Relaxed structures from a DFT study of a neutral As atom on Ge's site in clean Ge(001)-2×1, strained by −3.0% in its plane

They can include metastable forms and reference structures, such as a clean host or a free molecule. Learned potentials proposed many of the starting structures, and made any amorphous part.

A slab (AsGe111H16), relaxed in r2SCAN+rVV10 with the first 32 atoms held:
128
Lattice="10.975 0 0 0 10.975 0 0 0 32.5" pbc="T T F"
H 3.304 0.56 6
H 8.791 0.56 6
H 4.928 2.184 6
H 10.415 2.184 6
H 0.56 3.304 6
H 6.047 3.304 6
H 2.184 4.928 6
H 7.671 4.928 6
H 3.304 6.047 6
H 8.791 6.047 6
H 4.928 7.671 6
H 10.415 7.671 6
H 0.56 8.791 6
H 6.047 8.791 6
H 2.184 10.415 6
H 7.671 10.415 6
Ge 4.116 1.372 7.026
Ge 9.603 1.372 7.026
Ge 1.372 4.116 7.026
Ge 6.859 4.116 7.026
Ge 4.116 6.859 7.026
Ge 9.603 6.859 7.026
Ge 1.372 9.603 7.026
Ge 6.859 9.603 7.026
Ge 0 0 8.47
Ge 5.487 0 8.47
Ge 2.744 2.744 8.47
Ge 8.231 2.744 8.47
Ge 0 5.487 8.47
Ge 5.487 5.487 8.47
Ge 2.744 8.231 8.47
Ge 8.231 8.231 8.47
Ge 1.372 1.372 9.903
Ge 6.859 1.372 9.91
Ge 4.116 4.116 9.91
Ge 9.603 4.116 9.903
Ge 1.372 6.859 9.91
Ge 6.86 6.86 9.903
Ge 4.116 9.603 9.903
Ge 9.603 9.603 9.91
Ge 2.743 0 11.344
Ge 0 2.743 11.345
Ge 8.231 5.488 11.344
Ge 5.488 8.231 11.344
Ge 8.231 -0.001 11.358
Ge 5.487 2.744 11.358
Ge 2.744 5.487 11.358
Ge -0.001 8.231 11.358
Ge 4.109 1.367 12.793
Ge 9.608 1.377 12.792
Ge 1.367 4.109 12.793
Ge 6.864 4.122 12.792
Ge 4.122 6.864 12.792
Ge 9.597 6.854 12.793
Ge 1.377 9.608 12.792
Ge 6.854 9.597 12.793
Ge 0.006 0.006 14.24
Ge 2.732 2.732 14.246
Ge 8.241 2.755 14.239
Ge 5.494 5.494 14.243
Ge 10.968 5.48 14.24
Ge 2.755 8.241 14.239
Ge 8.22 8.22 14.244
Ge 5.48 10.968 14.24
Ge 1.367 1.367 15.709
Ge 6.86 1.376 15.655
Ge 4.114 4.114 15.661
Ge 9.605 4.117 15.705
Ge 1.376 6.86 15.655
Ge 6.856 6.856 15.711
Ge 4.117 9.605 15.705
Ge 9.601 9.601 15.659
Ge 8.228 0.003 17.097
Ge 5.488 2.743 17.103
Ge 2.743 5.488 17.103
Ge 0.003 8.229 17.097
Ge 10.971 2.743 17.17
Ge 8.232 5.483 17.172
Ge 5.483 8.232 17.171
Ge 2.743 10.971 17.17
Ge 9.571 1.35 18.577
Ge 4.136 1.396 18.575
Ge 1.396 4.136 18.574
Ge 6.837 4.087 18.581
Ge 4.087 6.837 18.58
Ge 9.634 6.88 18.572
Ge 1.35 9.571 18.577
Ge 6.879 9.634 18.572
Ge 5.502 0.025 20.034
Ge 8.177 2.688 20.048
Ge 2.798 2.799 20.036
Ge 0.025 5.502 20.034
Ge 5.468 5.469 20.029
Ge 2.688 8.176 20.048
Ge 8.289 8.29 20.017
Ge 10.956 10.956 20.02
Ge 6.886 6.888 21.349
Ge 1.386 1.388 21.365
Ge 9.577 4.11 21.383
Ge 4.109 9.578 21.383
Ge 6.825 1.353 21.584
Ge 4.136 4.135 21.571
Ge 1.353 6.824 21.584
Ge 9.625 9.625 21.556
Ge 10.969 2.736 22.805
Ge 8.201 5.487 22.802
Ge 5.486 8.203 22.804
Ge 2.734 10.97 22.804
Ge 5.489 2.761 23.09
Ge 2.762 5.489 23.09
Ge 10.943 8.21 23.061
Ge 8.211 10.943 23.062
Ge 3.955 1.407 24.419
Ge 9.528 1.519 24.407
Ge 1.411 3.954 24.421
Ge 6.933 4.214 24.419
Ge 4.214 6.933 24.42
Ge 9.382 6.911 24.422
Ge 6.915 9.38 24.424
Ge 1.519 9.528 24.406
Ge 0.676 0.676 25.235
Ge 10.237 4.778 25.197
Ge 4.781 10.234 25.197
As 5.837 5.837 25.878
Ge 8.543 3.148 26.035
Ge 3.148 8.543 26.035
Ge 2.348 2.344 26.103
Ge 7.684 7.68 26.131

A slab (AsGe111H16), relaxed in r2SCAN+rVV10 with the first 32 atoms held:
128
Lattice="10.975 0 0 0 10.975 0 0 0 32.5" pbc="T T F"
H 3.304 0.56 6
H 8.791 0.56 6
H 4.928 2.184 6
H 10.415 2.184 6
H 0.56 3.304 6
H 6.047 3.304 6
H 2.184 4.928 6
H 7.671 4.928 6
H 3.304 6.047 6
H 8.791 6.047 6
H 4.928 7.671 6
H 10.415 7.671 6
H 0.56 8.791 6
H 6.047 8.791 6
H 2.184 10.415 6
H 7.671 10.415 6
Ge 4.116 1.372 7.026
Ge 9.603 1.372 7.026
Ge 1.372 4.116 7.026
Ge 6.859 4.116 7.026
Ge 4.116 6.859 7.026
Ge 9.603 6.859 7.026
Ge 1.372 9.603 7.026
Ge 6.859 9.603 7.026
Ge 0 0 8.47
Ge 5.487 0 8.47
Ge 2.744 2.744 8.47
Ge 8.231 2.744 8.47
Ge 0 5.487 8.47
Ge 5.487 5.487 8.47
Ge 2.744 8.231 8.47
Ge 8.231 8.231 8.47
Ge 1.372 1.372 9.904
Ge 6.859 1.372 9.91
Ge 4.115 4.115 9.91
Ge 9.603 4.115 9.904
Ge 1.372 6.859 9.91
Ge 6.859 6.859 9.904
Ge 4.115 9.603 9.904
Ge 9.603 9.603 9.91
Ge 2.744 0 11.342
Ge 0 2.744 11.342
Ge 8.232 5.487 11.342
Ge 5.487 8.232 11.342
Ge 8.231 0 11.355
Ge 5.487 2.744 11.354
Ge 2.744 5.487 11.355
Ge 0 8.231 11.355
Ge 4.111 1.366 12.791
Ge 9.608 1.377 12.792
Ge 1.366 4.111 12.791
Ge 6.864 4.121 12.79
Ge 4.121 6.864 12.79
Ge 9.599 6.854 12.791
Ge 1.376 9.608 12.791
Ge 6.853 9.599 12.791
Ge 0.01 0.01 14.236
Ge 2.737 2.737 14.233
Ge 8.236 2.75 14.233
Ge 5.499 5.499 14.235
Ge 10.965 5.478 14.236
Ge 2.75 8.237 14.233
Ge 8.225 8.225 14.232
Ge 5.478 10.965 14.236
Ge 1.375 1.375 15.701
Ge 6.858 1.372 15.657
Ge 4.118 4.118 15.653
Ge 9.6 4.112 15.7
Ge 1.371 6.858 15.657
Ge 6.864 6.864 15.701
Ge 4.112 9.6 15.7
Ge 9.604 9.604 15.655
Ge 8.233 0.001 17.09
Ge 5.485 2.746 17.09
Ge 2.745 5.486 17.089
Ge 0.001 8.233 17.09
Ge 10.974 2.743 17.154
Ge 8.233 5.489 17.153
Ge 5.489 8.233 17.153
Ge 2.743 10.974 17.154
Ge 9.587 1.342 18.569
Ge 4.139 1.393 18.565
Ge 1.393 4.139 18.565
Ge 6.835 4.096 18.564
Ge 4.096 6.835 18.564
Ge 9.634 6.878 18.567
Ge 1.342 9.587 18.569
Ge 6.878 9.634 18.566
Ge 5.531 0.053 20.021
Ge 8.208 2.719 19.998
Ge 2.757 2.758 20.005
Ge 5.446 5.446 20.018
Ge 0.053 5.531 20.021
Ge 2.719 8.208 19.998
Ge 8.264 8.264 19.994
Ge 10.935 10.935 20.034
Ge 1.365 1.366 21.394
Ge 9.624 4.106 21.356
Ge 6.862 6.864 21.351
Ge 4.105 9.625 21.356
Ge 4.094 4.094 21.536
Ge 6.88 1.397 21.553
Ge 1.397 6.88 21.553
Ge 9.585 9.585 21.555
Ge 10.97 2.748 22.815
Ge 8.255 5.498 22.751
Ge 5.497 8.255 22.752
Ge 2.747 10.972 22.814
Ge 8.235 0.009 23.032
Ge 5.458 2.732 23.025
Ge 2.732 5.458 23.025
Ge 0.009 8.235 23.032
Ge 6.885 4.223 24.322
Ge 4.223 6.883 24.323
Ge 4.15 1.226 24.427
Ge 9.744 1.329 24.418
Ge 1.227 4.149 24.427
Ge 9.678 6.672 24.373
Ge 1.331 9.744 24.416
Ge 6.673 9.676 24.373
Ge 2.046 2.045 25.228
Ge 7.643 7.642 25.165
Ge 8.946 3.428 25.265
Ge 3.429 8.944 25.265
As 5.963 5.961 25.806
Ge 0.381 0.379 26.077
Ge 10.602 5.116 26.094
Ge 5.117 10.601 26.094

A slab (AsGe111H16), relaxed in r2SCAN+rVV10 with the first 32 atoms held:
128
Lattice="10.975 0 0 0 10.975 0 0 0 32.5" pbc="T T F"
H 3.304 0.56 6
H 8.791 0.56 6
H 4.928 2.184 6
H 10.415 2.184 6
H 0.56 3.304 6
H 6.047 3.304 6
H 2.184 4.928 6
H 7.671 4.928 6
H 3.304 6.047 6
H 8.791 6.047 6
H 4.928 7.671 6
H 10.415 7.671 6
H 0.56 8.791 6
H 6.047 8.791 6
H 2.184 10.415 6
H 7.671 10.415 6
Ge 4.116 1.372 7.026
Ge 9.603 1.372 7.026
Ge 1.372 4.116 7.026
Ge 6.859 4.116 7.026
Ge 4.116 6.859 7.026
Ge 9.603 6.859 7.026
Ge 1.372 9.603 7.026
Ge 6.859 9.603 7.026
Ge 0 0 8.47
Ge 5.487 0 8.47
Ge 2.744 2.744 8.47
Ge 8.231 2.744 8.47
Ge 0 5.487 8.47
Ge 5.487 5.487 8.47
Ge 2.744 8.231 8.47
Ge 8.231 8.231 8.47
Ge 1.372 1.371 9.905
Ge 6.859 1.372 9.91
Ge 4.115 4.116 9.909
Ge 9.603 4.115 9.904
Ge 1.372 6.86 9.91
Ge 6.859 6.859 9.905
Ge 4.115 9.603 9.905
Ge 9.603 9.604 9.91
Ge 2.744 0 11.343
Ge 0 2.743 11.342
Ge 8.231 5.487 11.342
Ge 5.487 8.231 11.343
Ge 8.231 0 11.353
Ge 5.488 2.744 11.353
Ge 2.743 5.488 11.353
Ge 0 8.232 11.353
Ge 4.112 1.368 12.791
Ge 9.608 1.376 12.791
Ge 1.368 4.111 12.79
Ge 6.864 4.119 12.791
Ge 4.12 6.864 12.791
Ge 9.599 6.855 12.789
Ge 1.376 9.608 12.792
Ge 6.855 9.599 12.791
Ge 0.005 0.005 14.235
Ge 2.734 2.735 14.234
Ge 8.241 2.752 14.234
Ge 5.493 5.492 14.234
Ge 10.971 5.484 14.232
Ge 2.753 8.24 14.235
Ge 8.222 8.221 14.234
Ge 5.483 10.971 14.233
Ge 1.371 1.369 15.698
Ge 6.864 1.372 15.658
Ge 4.114 4.113 15.658
Ge 9.607 4.119 15.695
Ge 1.373 6.862 15.658
Ge 6.856 6.857 15.697
Ge 4.119 9.607 15.697
Ge 9.601 9.6 15.658
Ge 0.001 2.745 17.147
Ge 5.486 2.739 17.092
Ge 2.745 5.49 17.091
Ge 8.232 5.487 17.147
Ge 0.001 8.233 17.095
Ge 5.489 8.235 17.15
Ge 8.232 10.972 17.095
Ge 2.744 10.974 17.152
Ge 9.588 1.348 18.562
Ge 4.136 1.39 18.57
Ge 1.397 4.136 18.562
Ge 6.842 4.09 18.561
Ge 4.089 6.85 18.563
Ge 9.617 6.884 18.564
Ge 1.355 9.58 18.57
Ge 6.883 9.622 18.573
Ge 5.503 0.013 20.015
Ge 8.19 2.695 20.008
Ge 2.779 2.78 20.014
Ge 0.025 5.515 19.995
Ge 5.465 5.469 19.988
Ge 2.705 8.195 20.027
Ge 8.274 8.272 20.025
Ge 10.958 10.956 20.009
Ge 9.619 4.087 21.349
Ge 1.382 1.377 21.381
Ge 6.842 6.873 21.368
Ge 4.1 9.601 21.398
Ge 6.862 1.34 21.541
Ge 4.118 4.153 21.521
Ge 1.347 6.847 21.539
Ge 9.624 9.624 21.544
Ge 8.293 5.525 22.734
Ge 2.756 0.027 22.82
Ge 0.005 2.745 22.803
Ge 5.483 8.226 22.821
Ge 5.449 2.722 22.973
Ge 2.723 5.481 23.012
Ge 0.011 8.246 23.023
Ge 8.238 10.963 23.035
As 6.98 4.152 24.295
Ge 3.984 1.434 24.448
Ge 9.552 1.525 24.392
Ge 1.43 3.961 24.403
Ge 9.481 6.894 24.397
Ge 4.008 7.011 24.396
Ge 6.904 9.454 24.416
Ge 1.514 9.584 24.418
Ge 0.677 0.71 25.221
Ge 10.322 4.808 25.205
Ge 6.134 6.24 25.171
Ge 4.817 10.298 25.22
Ge 8.59 3.172 26.022
Ge 2.35 2.37 26.09
Ge 7.861 7.812 26.064
Ge 3.136 8.647 26.079

A slab (AsGe111H16), relaxed in r2SCAN+rVV10 with the first 32 atoms held:
128
Lattice="10.975 0 0 0 10.975 0 0 0 32.5" pbc="T T F"
H 3.304 0.56 6
H 8.791 0.56 6
H 4.928 2.184 6
H 10.415 2.184 6
H 0.56 3.304 6
H 6.047 3.304 6
H 2.184 4.928 6
H 7.671 4.928 6
H 3.304 6.047 6
H 8.791 6.047 6
H 4.928 7.671 6
H 10.415 7.671 6
H 0.56 8.791 6
H 6.047 8.791 6
H 2.184 10.415 6
H 7.671 10.415 6
Ge 4.116 1.372 7.026
Ge 9.603 1.372 7.026
Ge 1.372 4.116 7.026
Ge 6.859 4.116 7.026
Ge 4.116 6.859 7.026
Ge 9.603 6.859 7.026
Ge 1.372 9.603 7.026
Ge 6.859 9.603 7.026
Ge 0 0 8.47
Ge 5.487 0 8.47
Ge 2.744 2.744 8.47
Ge 8.231 2.744 8.47
Ge 0 5.487 8.47
Ge 5.487 5.487 8.47
Ge 2.744 8.231 8.47
Ge 8.231 8.231 8.47
Ge 1.372 1.372 9.904
Ge 6.86 1.372 9.91
Ge 4.115 4.116 9.91
Ge 9.603 4.115 9.904
Ge 1.372 6.86 9.91
Ge 6.859 6.859 9.904
Ge 4.116 9.603 9.904
Ge 9.603 9.603 9.91
Ge 2.744 0 11.343
Ge 0 2.744 11.343
Ge 8.231 5.487 11.342
Ge 5.487 8.231 11.342
Ge 8.231 0 11.354
Ge 5.488 2.744 11.354
Ge 2.743 5.488 11.354
Ge 0 8.232 11.354
Ge 4.112 1.367 12.791
Ge 9.608 1.376 12.792
Ge 1.366 4.112 12.791
Ge 6.863 4.121 12.791
Ge 4.12 6.864 12.791
Ge 9.599 6.854 12.79
Ge 1.377 9.608 12.792
Ge 6.854 9.599 12.791
Ge 0.01 0.009 14.236
Ge 2.738 2.739 14.232
Ge 8.236 2.749 14.234
Ge 5.496 5.497 14.236
Ge 10.965 5.479 14.236
Ge 2.749 8.237 14.234
Ge 8.226 8.226 14.231
Ge 5.478 10.966 14.236
Ge 1.377 1.376 15.699
Ge 6.858 1.371 15.658
Ge 4.114 4.118 15.658
Ge 9.601 4.112 15.699
Ge 1.37 6.859 15.658
Ge 6.863 6.863 15.697
Ge 4.112 9.602 15.7
Ge 9.605 9.602 15.656
Ge 8.235 0 17.09
Ge 5.482 2.742 17.093
Ge 2.742 5.489 17.094
Ge 8.231 5.488 17.149
Ge 0.001 8.232 17.095
Ge 5.489 8.232 17.15
Ge 2.743 0.001 17.153
Ge 0.004 2.746 17.152
Ge 9.594 1.342 18.563
Ge 4.136 1.391 18.572
Ge 1.392 4.141 18.573
Ge 6.831 4.099 18.561
Ge 4.093 6.842 18.565
Ge 9.63 6.873 18.565
Ge 1.348 9.587 18.571
Ge 6.88 9.63 18.562
Ge 5.523 0.034 20.019
Ge 8.21 2.719 19.984
Ge 2.759 2.761 20.016
Ge 5.44 5.447 20.013
Ge 0.043 5.531 20.028
Ge 2.724 8.215 20.009
Ge 8.261 8.258 19.994
Ge 10.94 10.937 20.031
Ge 1.369 1.363 21.4
Ge 9.611 4.099 21.363
Ge 6.832 6.88 21.351
Ge 4.117 9.615 21.385
Ge 6.897 1.375 21.524
Ge 4.084 4.119 21.546
Ge 1.393 6.881 21.549
Ge 9.593 9.579 21.543
Ge 8.273 5.553 22.731
Ge 2.769 0.018 22.823
Ge 10.964 2.746 22.82
Ge 5.488 8.238 22.807
Ge 5.468 2.708 22.979
Ge 2.733 5.496 23.04
Ge 0.017 8.244 23.028
Ge 8.225 10.956 23.015
As 6.905 4.236 24.29
Ge 9.758 1.263 24.399
Ge 1.225 4.156 24.414
Ge 9.638 6.739 24.398
Ge 4.271 6.808 24.397
Ge 1.359 9.745 24.421
Ge 6.708 9.658 24.406
Ge 4.182 1.242 24.456
Ge 2.064 2.066 25.223
Ge 8.994 3.395 25.174
Ge 7.552 7.575 25.213
Ge 3.465 8.914 25.226
Ge 5.921 5.837 26.022
Ge 0.413 0.385 26.083
Ge 10.566 5.124 26.066
Ge 5.126 10.586 26.096

A slab (AsGe111H16), relaxed in r2SCAN+rVV10 with the first 32 atoms held:
128
Lattice="10.975 0 0 0 10.975 0 0 0 32.5" pbc="T T F"
H 3.304 0.56 6
H 8.791 0.56 6
H 4.928 2.184 6
H 10.415 2.184 6
H 0.56 3.304 6
H 6.047 3.304 6
H 2.184 4.928 6
H 7.671 4.928 6
H 3.304 6.047 6
H 8.791 6.047 6
H 4.928 7.671 6
H 10.415 7.671 6
H 0.56 8.791 6
H 6.047 8.791 6
H 2.184 10.415 6
H 7.671 10.415 6
Ge 4.116 1.372 7.026
Ge 9.603 1.372 7.026
Ge 1.372 4.116 7.026
Ge 6.859 4.116 7.026
Ge 4.116 6.859 7.026
Ge 9.603 6.859 7.026
Ge 1.372 9.603 7.026
Ge 6.859 9.603 7.026
Ge 0 0 8.47
Ge 5.487 0 8.47
Ge 2.744 2.744 8.47
Ge 8.231 2.744 8.47
Ge 0 5.487 8.47
Ge 5.487 5.487 8.47
Ge 2.744 8.231 8.47
Ge 8.231 8.231 8.47
Ge 1.372 1.371 9.904
Ge 6.859 1.372 9.91
Ge 4.115 4.115 9.91
Ge 9.603 4.116 9.904
Ge 1.372 6.859 9.91
Ge 6.859 6.859 9.904
Ge 4.116 9.603 9.904
Ge 9.603 9.603 9.91
Ge 2.744 0 11.342
Ge 0 2.743 11.341
Ge 8.232 5.488 11.342
Ge 5.487 8.232 11.342
Ge 8.231 0 11.354
Ge 5.487 2.744 11.356
Ge 2.744 5.487 11.354
Ge 0 8.231 11.355
Ge 4.11 1.366 12.792
Ge 9.608 1.377 12.79
Ge 1.367 4.11 12.79
Ge 6.866 4.121 12.791
Ge 4.12 6.865 12.79
Ge 9.599 6.854 12.792
Ge 1.377 9.608 12.792
Ge 6.855 9.598 12.79
Ge 0.005 0.006 14.233
Ge 2.732 2.733 14.235
Ge 8.243 2.754 14.234
Ge 5.494 5.495 14.233
Ge 10.971 5.482 14.233
Ge 2.754 8.24 14.235
Ge 8.221 8.222 14.235
Ge 5.481 10.968 14.233
Ge 1.367 1.369 15.701
Ge 6.862 1.373 15.653
Ge 4.114 4.114 15.653
Ge 9.609 4.119 15.7
Ge 1.374 6.861 15.657
Ge 6.856 6.859 15.701
Ge 4.12 9.603 15.701
Ge 9.603 9.601 15.656
Ge 8.229 0 17.088
Ge 5.488 2.744 17.086
Ge 2.747 5.487 17.089
Ge 0 8.231 17.092
Ge 0 2.744 17.158
Ge 8.235 5.49 17.15
Ge 5.488 8.231 17.16
Ge 2.741 10.971 17.151
Ge 9.575 1.346 18.567
Ge 4.136 1.396 18.559
Ge 1.4 4.142 18.567
Ge 6.84 4.092 18.559
Ge 4.086 6.838 18.572
Ge 9.622 6.886 18.568
Ge 1.355 9.576 18.568
Ge 6.89 9.624 18.572
Ge 5.494 0.015 20.002
Ge 8.197 2.719 20.016
Ge 2.778 2.768 20.016
Ge 0.028 5.516 20.001
Ge 5.482 5.473 20.003
Ge 2.701 8.189 20.027
Ge 8.274 8.272 20.027
Ge 10.946 10.945 20
Ge 1.361 1.373 21.365
Ge 9.611 4.116 21.368
Ge 6.859 6.876 21.384
Ge 4.113 9.589 21.383
Ge 6.875 1.323 21.528
Ge 4.1 4.165 21.527
Ge 9.623 9.619 21.549
Ge 1.352 6.843 21.55
Ge -0.001 2.743 22.791
Ge 8.243 5.493 22.775
Ge 5.487 8.233 22.82
Ge 2.729 10.973 22.771
As 5.486 2.744 23.009
Ge 0 8.231 23.045
Ge 2.729 5.497 23.058
Ge 8.246 10.964 23.057
Ge 3.94 1.389 24.394
Ge 9.578 1.52 24.4
Ge 1.398 3.965 24.401
Ge 7.034 4.095 24.396
Ge 9.455 6.885 24.412
Ge 4.051 7.024 24.419
Ge 6.926 9.437 24.422
Ge 1.523 9.577 24.409
Ge 0.7 0.698 25.218
Ge 10.274 4.786 25.216
Ge 6.134 6.167 25.204
Ge 4.844 10.294 25.207
Ge 2.367 2.388 26.071
Ge 8.609 3.095 26.073
Ge 7.829 7.798 26.081
Ge 3.147 8.663 26.078

A slab (AsGe111H16), relaxed in r2SCAN+rVV10 with the first 32 atoms held:
128
Lattice="10.975 0 0 0 10.975 0 0 0 32.5" pbc="T T F"
H 3.304 0.56 6
H 8.791 0.56 6
H 4.928 2.184 6
H 10.415 2.184 6
H 0.56 3.304 6
H 6.047 3.304 6
H 2.184 4.928 6
H 7.671 4.928 6
H 3.304 6.047 6
H 8.791 6.047 6
H 4.928 7.671 6
H 10.415 7.671 6
H 0.56 8.791 6
H 6.047 8.791 6
H 2.184 10.415 6
H 7.671 10.415 6
Ge 4.116 1.372 7.026
Ge 9.603 1.372 7.026
Ge 1.372 4.116 7.026
Ge 6.859 4.116 7.026
Ge 4.116 6.859 7.026
Ge 9.603 6.859 7.026
Ge 1.372 9.603 7.026
Ge 6.859 9.603 7.026
Ge 0 0 8.47
Ge 5.487 0 8.47
Ge 2.744 2.744 8.47
Ge 8.231 2.744 8.47
Ge 0 5.487 8.47
Ge 5.487 5.487 8.47
Ge 2.744 8.231 8.47
Ge 8.231 8.231 8.47
Ge 1.372 1.371 9.904
Ge 6.859 1.372 9.911
Ge 4.115 4.115 9.91
Ge 9.603 4.116 9.904
Ge 1.372 6.86 9.91
Ge 6.859 6.859 9.904
Ge 4.116 9.603 9.904
Ge 9.603 9.603 9.91
Ge 2.744 0 11.342
Ge 0 2.743 11.342
Ge 8.232 5.488 11.342
Ge 5.487 8.232 11.342
Ge 8.231 0 11.354
Ge 5.488 2.744 11.356
Ge 2.744 5.487 11.354
Ge 0 8.231 11.355
Ge 4.11 1.366 12.792
Ge 9.608 1.376 12.791
Ge 1.367 4.111 12.79
Ge 6.865 4.122 12.791
Ge 4.121 6.864 12.79
Ge 9.599 6.854 12.792
Ge 1.377 9.608 12.792
Ge 6.855 9.598 12.79
Ge 0.01 0.01 14.235
Ge 2.736 2.737 14.233
Ge 8.239 2.751 14.233
Ge 5.498 5.499 14.234
Ge 10.966 5.478 14.235
Ge 2.75 8.236 14.233
Ge 8.225 8.226 14.233
Ge 5.478 10.964 14.235
Ge 1.373 1.375 15.702
Ge 6.859 1.37 15.653
Ge 4.117 4.117 15.652
Ge 9.603 4.112 15.701
Ge 1.37 6.858 15.657
Ge 6.863 6.864 15.701
Ge 4.114 9.598 15.7
Ge 9.606 9.604 15.656
Ge 8.232 0.003 17.088
Ge 5.488 2.743 17.086
Ge 2.745 5.484 17.089
Ge 0 8.231 17.092
Ge 0 2.744 17.16
Ge 8.235 5.49 17.15
Ge 5.488 8.231 17.158
Ge 2.741 10.972 17.151
Ge 9.583 1.341 18.572
Ge 4.14 1.391 18.559
Ge 1.394 4.146 18.572
Ge 6.836 4.095 18.559
Ge 4.091 6.831 18.567
Ge 9.63 6.877 18.569
Ge 1.346 9.584 18.568
Ge 6.886 9.631 18.567
Ge 5.512 0.033 20.016
Ge 8.216 2.737 20.002
Ge 2.759 2.75 20.002
Ge 0.043 5.529 20.027
Ge 5.464 5.454 20.017
Ge 2.715 8.202 20.001
Ge 8.26 8.259 20.001
Ge 10.933 10.932 20.027
Ge 1.356 1.372 21.381
Ge 9.617 4.117 21.383
Ge 6.857 6.871 21.369
Ge 4.114 9.594 21.368
Ge 6.908 1.357 21.528
Ge 4.066 4.132 21.528
Ge 9.587 9.582 21.55
Ge 1.388 6.879 21.55
Ge -0.001 2.744 22.818
Ge 8.236 5.502 22.773
Ge 5.485 8.233 22.795
Ge 2.738 10.964 22.772
As 5.486 2.744 23.009
Ge 0.001 8.232 23.046
Ge 2.733 5.502 23.059
Ge 8.241 10.96 23.057
Ge 4.135 1.197 24.396
Ge 9.769 1.305 24.419
Ge 1.207 4.177 24.419
Ge 6.841 4.291 24.394
Ge 9.631 6.709 24.412
Ge 4.264 6.831 24.404
Ge 6.711 9.628 24.402
Ge 1.348 9.753 24.409
Ge 2.061 2.094 25.206
Ge 8.912 3.388 25.204
Ge 7.535 7.532 25.218
Ge 3.445 8.931 25.219
Ge 0.43 0.399 26.081
Ge 10.544 5.082 26.08
Ge 5.844 5.865 26.072
Ge 5.134 10.597 26.073

A slab (AsGe111H16), relaxed in r2SCAN+rVV10 with the first 32 atoms held:
128
Lattice="10.975 0 0 0 10.975 0 0 0 32.5" pbc="T T F"
H 3.304 0.56 6
H 8.791 0.56 6
H 4.928 2.184 6
H 10.415 2.184 6
H 0.56 3.304 6
H 6.047 3.304 6
H 2.184 4.928 6
H 7.671 4.928 6
H 3.304 6.047 6
H 8.791 6.047 6
H 4.928 7.671 6
H 10.415 7.671 6
H 0.56 8.791 6
H 6.047 8.791 6
H 2.184 10.415 6
H 7.671 10.415 6
Ge 4.116 1.372 7.026
Ge 9.603 1.372 7.026
Ge 1.372 4.116 7.026
Ge 6.859 4.116 7.026
Ge 4.116 6.859 7.026
Ge 9.603 6.859 7.026
Ge 1.372 9.603 7.026
Ge 6.859 9.603 7.026
Ge 0 0 8.47
Ge 5.487 0 8.47
Ge 2.744 2.744 8.47
Ge 8.231 2.744 8.47
Ge 0 5.487 8.47
Ge 5.487 5.487 8.47
Ge 2.744 8.231 8.47
Ge 8.231 8.231 8.47
Ge 1.372 1.372 9.904
Ge 6.859 1.372 9.91
Ge 4.116 4.116 9.91
Ge 9.603 4.116 9.904
Ge 1.372 6.859 9.91
Ge 6.859 6.859 9.904
Ge 4.116 9.603 9.904
Ge 9.603 9.603 9.91
Ge 2.744 0 11.343
Ge 0 2.744 11.343
Ge 8.231 5.487 11.343
Ge 5.488 8.231 11.343
Ge 8.231 0 11.354
Ge 5.487 2.744 11.354
Ge 2.744 5.487 11.354
Ge 0 8.232 11.354
Ge 4.11 1.368 12.791
Ge 9.608 1.377 12.791
Ge 1.367 4.111 12.791
Ge 6.865 4.119 12.791
Ge 4.12 6.864 12.791
Ge 9.598 6.856 12.791
Ge 1.377 9.607 12.791
Ge 6.855 9.598 12.791
Ge 0.006 0.006 14.233
Ge 2.734 2.734 14.236
Ge 8.239 2.751 14.236
Ge 5.493 5.491 14.232
Ge 10.969 5.484 14.232
Ge 2.754 8.241 14.236
Ge 8.223 8.224 14.236
Ge 5.481 10.969 14.233
Ge 1.37 1.368 15.7
Ge 6.86 1.371 15.659
Ge 4.115 4.113 15.657
Ge 9.606 4.118 15.696
Ge 1.372 6.862 15.657
Ge 6.856 6.857 15.696
Ge 4.118 9.607 15.7
Ge 9.602 9.604 15.659
Ge 8.231 0 17.097
Ge 5.483 2.737 17.094
Ge 10.974 2.744 17.149
Ge 2.744 5.488 17.09
Ge 8.231 5.487 17.147
Ge 0.004 8.238 17.094
Ge 5.489 8.231 17.149
Ge 2.744 0 17.155
Ge 4.133 1.391 18.577
Ge 9.581 1.356 18.57
Ge 1.402 4.127 18.563
Ge 6.839 4.091 18.559
Ge 4.085 6.848 18.563
Ge 9.623 6.885 18.559
Ge 1.354 9.584 18.577
Ge 6.881 9.619 18.57
Ge 5.507 0.012 20.014
Ge 8.174 2.696 20.02
Ge 2.781 2.781 20.028
Ge 5.445 5.449 19.989
Ge 0.042 5.527 19.988
Ge 2.707 8.194 20.028
Ge 8.289 8.279 20.019
Ge 10.955 10.963 20.014
Ge 9.642 4.086 21.334
Ge 6.82 6.89 21.335
Ge 1.375 1.385 21.395
Ge 4.111 9.591 21.395
Ge 4.124 4.133 21.549
Ge 1.364 6.842 21.549
Ge 6.842 1.343 21.552
Ge 9.621 9.631 21.552
As 8.231 5.488 22.72
Ge 2.743 0.001 22.821
Ge 10.973 2.754 22.841
Ge 5.488 8.222 22.842
Ge 8.232 0 23.037
Ge 5.486 2.743 23.01
Ge 2.744 5.487 23.036
Ge 0.002 8.232 23.01
Ge 3.981 1.425 24.421
Ge 9.56 1.502 24.418
Ge 1.437 3.976 24.435
Ge 7 4.1 24.375
Ge 9.463 6.874 24.375
Ge 4.051 6.998 24.436
Ge 1.506 9.549 24.422
Ge 6.905 9.473 24.42
Ge 0.689 0.681 25.218
Ge 10.289 4.761 25.2
Ge 6.174 6.213 25.2
Ge 4.8 10.293 25.218
Ge 8.593 3.141 26.044
Ge 7.87 7.832 26.045
Ge 2.358 2.344 26.081
Ge 3.131 8.631 26.081
